Relaxed surfaces of Zr (P6/mmm)

Miller indices refer to the conventional cell with roughly a = 5.0 Å, c = 3.1 Å. A slab's termination, or an adsorbate's site, needn't be the most stable one. Unless it was free, the lattice is the bulk crystal's, which may come from another functional.

A (20-21) slab (Zr27), relaxed in r2SCAN:
27
Lattice="5.039 0 0 2.5195 7.6755 0 0 0 29.9582" pbc="T T F"
Zr 2.519 7.601 7.607
Zr 5.039 5.202 8.009
Zr 2.519 2.898 8.062
Zr 5.039 2.304 9.381
Zr 2.519 0.154 9.529
Zr 2.519 5.664 9.819
Zr 5.039 4.851 11.14
Zr 2.519 2.684 11.41
Zr 5.039 0.571 11.699
Zr 5.039 7.446 12.89
Zr 2.519 5.328 13.173
Zr 5.039 3.177 13.483
Zr 2.519 2.36 14.682
Zr 5.039 0.232 14.979
Zr 5.039 5.78 15.276
Zr 2.519 4.963 16.475
Zr 5.039 2.812 16.785
Zr 2.519 0.694 17.069
Zr 2.519 7.569 18.259
Zr 5.039 5.455 18.548
Zr 2.519 3.289 18.818
Zr 5.039 2.476 20.139
Zr 2.519 0.311 20.429
Zr 2.519 5.836 20.577
Zr 2.519 2.938 21.949
Zr 5.039 5.242 21.896
Zr 5.039 0.539 22.351

A (11-20) slab (Zr18), relaxed in r2SCAN:
18
Lattice="3.1571 0 0 0 8.7278 0 0 0 27.5975" pbc="T T F"
Zr 1.579 1.443 7.543
Zr 1.579 7.285 7.543
Zr 0 4.364 7.678
Zr 0 0 9.914
Zr 1.579 2.912 9.996
Zr 1.579 5.816 9.996
Zr 1.579 1.439 12.544
Zr 1.579 7.289 12.544
Zr 0 4.364 12.593
Zr 0 0 15.005
Zr 1.579 2.925 15.053
Zr 1.579 5.803 15.053
Zr 1.579 1.452 17.602
Zr 1.579 7.276 17.602
Zr 0 4.364 17.684
Zr 0 0 19.919
Zr 1.579 2.921 20.054
Zr 1.579 5.806 20.054

A (10-11) slab (Zr18), relaxed in r2SCAN:
18
Lattice="5.039 0 0 2.5195 5.3862 0 0 0 28.6422" pbc="T T F"
Zr 5.039 5.158 7.55
Zr 5.039 1.938 8.02
Zr 2.519 4.003 8.363
Zr 2.519 1.595 10.066
Zr 5.039 3.712 10.454
Zr 5.039 0.439 10.922
Zr 2.519 3.449 12.612
Zr 2.519 0.165 13.042
Zr 5.039 2.276 13.47
Zr 2.519 5.292 15.172
Zr 2.519 2.017 15.6
Zr 5.039 4.118 16.03
Zr 5.039 1.743 17.72
Zr 2.519 3.856 18.188
Zr 2.519 0.587 18.576
Zr 5.039 3.564 20.279
Zr 5.039 0.243 20.623
Zr 2.519 2.41 21.092

A (11-22) slab (Zr30), relaxed in r2SCAN:
30
Lattice="5.9463 0 0 0 8.7278 0 0 0 27.0392" pbc="T T F"
Zr 1.311 1.398 7.584
Zr 1.311 7.33 7.584
Zr 4.35 0 7.696
Zr 5.119 2.854 8.826
Zr 5.119 5.874 8.826
Zr 2.13 4.364 8.885
Zr 5.938 0 10.185
Zr 2.991 1.467 10.214
Zr 2.991 7.261 10.214
Zr 0.84 2.915 11.513
Zr 3.822 4.364 11.464
Zr 0.84 5.812 11.513
Zr 1.682 0 12.875
Zr 4.655 1.456 12.878
Zr 4.655 7.272 12.878
Zr 2.509 2.908 14.161
Zr 5.482 4.364 14.164
Zr 2.509 5.82 14.161
Zr 0.377 1.449 15.526
Zr 0.377 7.279 15.526
Zr 3.342 0 15.576
Zr 4.173 2.897 16.825
Zr 4.173 5.831 16.825
Zr 1.226 4.364 16.854
Zr 5.034 0 18.154
Zr 2.044 1.51 18.213
Zr 2.044 7.218 18.213
Zr 2.814 4.364 19.343
Zr 5.852 2.966 19.455
Zr 5.852 5.762 19.455

A (21-31) slab (Zr30), relaxed in r2SCAN:
30
Lattice="5.9463 0 0 1.2174 7.9862 0 0 0 28.6445" pbc="T T F"
Zr 4.133 7.165 7.646
Zr 1.755 2.156 7.996
Zr 6.314 5.318 8.065
Zr 4.668 1.509 8.9
Zr 3.379 4.56 9.166
Zr 2.024 7.549 9.482
Zr 6.386 3.661 10.401
Zr 5.053 6.707 10.638
Zr 2.572 1.757 10.934
Zr 2.046 5.925 11.902
Zr 5.473 0.969 12.131
Zr 4.187 4.035 12.365
Zr 2.512 0.175 13.366
Zr 1.215 3.231 13.594
Zr 5.852 6.26 13.859
Zr 4.205 2.415 14.786
Zr 2.896 5.443 15.051
Zr 0.382 0.514 15.279
Zr 5.87 4.64 16.279
Zr 4.584 7.706 16.514
Zr 2.065 2.75 16.742
Zr 1.539 6.918 17.71
Zr 5.005 1.968 18.007
Zr 3.671 5.013 18.243
Zr 2.087 1.125 19.163
Zr 0.732 4.115 19.478
Zr 5.389 7.166 19.744
Zr 3.743 3.356 20.58
Zr 2.356 6.519 20.648
Zr 5.924 1.51 20.998

A (11-21) slab (Zr48), relaxed in r2SCAN:
48
Lattice="5.9463 0 0 0.9177 11.8572 0 0 0 30.7543" pbc="T T F"
Zr 5.859 0.054 7.834
Zr 5.119 3.031 8.533
Zr 2.986 1.038 8.554
Zr 3.377 6.989 8.566
Zr 5.595 8.963 8.565
Zr 2.607 9.957 9.436
Zr 2.247 4.066 9.502
Zr 5.126 5.149 10.416
Zr 0.878 1.214 10.494
Zr 1.301 7.162 10.477
Zr 5.584 11.099 10.515
Zr 3.803 2.337 11.438
Zr 4.272 8.219 11.358
Zr 0.837 3.38 12.42
Zr 2.986 5.364 12.4
Zr 1.288 9.306 12.444
Zr 3.429 11.266 12.449
Zr 5.491 0.492 13.431
Zr 5.946 6.422 13.396
Zr 2.512 1.573 14.392
Zr 4.647 3.545 14.4
Zr 2.97 7.505 14.403
Zr 5.098 9.466 14.403
Zr 1.668 4.623 15.372
Zr 2.143 10.533 15.383
Zr 0.382 1.725 16.362
Zr 4.66 5.689 16.351
Zr 0.841 7.65 16.351
Zr 5.111 11.61 16.354
Zr 3.349 2.806 17.324
Zr 3.812 8.733 17.359
Zr 0.383 3.89 18.305
Zr 2.523 5.849 18.31
Zr 2.974 11.776 18.335
Zr 0.825 9.791 18.354
Zr 5.037 0.961 19.316
Zr 5.486 6.936 19.396
Zr 4.174 4.056 20.239
Zr 2.015 2.084 20.26
Zr 2.51 7.994 20.277
Zr 4.631 10.006 20.338
Zr 1.204 5.199 21.318
Zr 1.564 11.09 21.252
Zr 3.721 0.267 22.221
Zr 5.854 2.26 22.2
Zr 4.162 6.193 22.189
Zr 6.381 8.166 22.188
Zr 2.981 3.244 22.92

A (30-31) slab (Zr60), relaxed in r2SCAN:
60
Lattice="10.078 0 0 2.5195 10.4283 0 0 0 28.2115" pbc="T T F"
Zr 2.523 10.188 7.903
Zr 2.519 5.235 8.242
Zr 7.554 5.233 8.231
Zr 4.98 8.008 8.2
Zr 10.132 7.989 8.179
Zr 10.072 2.794 8.964
Zr 5.04 2.987 9.003
Zr 2.538 0.723 9.343
Zr 7.544 0.695 9.33
Zr 7.568 7.794 9.633
Zr 2.505 7.771 9.723
Zr 5.049 5.738 10.144
Zr 10.062 5.703 10.116
Zr 2.521 3.7 10.714
Zr 7.554 3.676 10.716
Zr 5.039 0.298 10.76
Zr 10.084 0.312 10.855
Zr 5.083 8.65 11.406
Zr 10.032 8.633 11.403
Zr 5.029 3.118 12.163
Zr 10.085 3.136 12.159
Zr 2.522 6.511 12.234
Zr 7.558 6.529 12.174
Zr 2.536 1.017 12.77
Zr 7.543 1.019 12.771
Zr 7.557 9.427 13.399
Zr 5.04 5.976 13.483
Zr 10.073 5.985 13.49
Zr 2.524 9.401 13.463
Zr 2.507 3.909 14.119
Zr 7.571 3.908 14.092
Zr 5.038 1.842 14.728
Zr 10.083 1.833 14.722
Zr 10.074 8.845 14.748
Zr 5.041 8.818 14.813
Zr 2.535 6.798 15.441
Zr 7.542 6.8 15.441
Zr 2.52 1.288 16.037
Zr 7.556 1.306 15.978
Zr 5.049 4.699 16.048
Zr 10.071 4.682 16.053
Zr 2.565 9.612 16.809
Zr 7.515 9.596 16.805
Zr 10.072 7.505 17.357
Zr 2.524 4.142 17.496
Zr 7.557 4.117 17.497
Zr 5.039 7.52 17.452
Zr 5.029 2.08 18.067
Zr 10.094 2.114 18.096
Zr 7.573 0.046 18.488
Zr 2.51 0.023 18.579
Zr 2.534 7.122 18.881
Zr 7.54 7.094 18.869
Zr 5.038 4.83 19.208
Zr 10.084 5.023 19.247
Zr 2.524 2.584 19.981
Zr 7.559 2.582 19.969
Zr 7.618 10.238 20.011
Zr 12.544 10.257 20.033
Zr 10.074 8.057 20.308

A (31-40) slab (Zr30), relaxed in r2SCAN:
30
Lattice="3.1571 0 0 0 18.1684 0 0 0 26.6998" pbc="T T F"
Zr 1.579 15.363 7.677
Zr 0 4.76 8.208
Zr 1.579 12.657 8.369
Zr 1.579 2.081 8.679
Zr 0 9.855 9.223
Zr 1.579 17.445 9.511
Zr 1.579 6.97 9.907
Zr 0 14.702 10.293
Zr 1.579 4.181 10.755
Zr 1.579 11.849 11.117
Zr 0 1.358 11.444
Zr 1.579 9.058 11.892
Zr 1.579 16.766 12.39
Zr 0 6.287 12.768
Zr 1.579 13.989 13.144
Zr 1.579 3.481 13.556
Zr 0 11.183 13.932
Zr 1.579 0.703 14.31
Zr 1.579 8.411 14.808
Zr 0 16.112 15.256
Zr 1.579 5.62 15.583
Zr 1.579 13.289 15.945
Zr 0 2.768 16.407
Zr 1.579 10.499 16.793
Zr 1.579 0.025 17.189
Zr 0 7.615 17.477
Zr 1.579 15.389 18.021
Zr 1.579 4.812 18.331
Zr 0 12.709 18.492
Zr 1.579 2.107 19.023
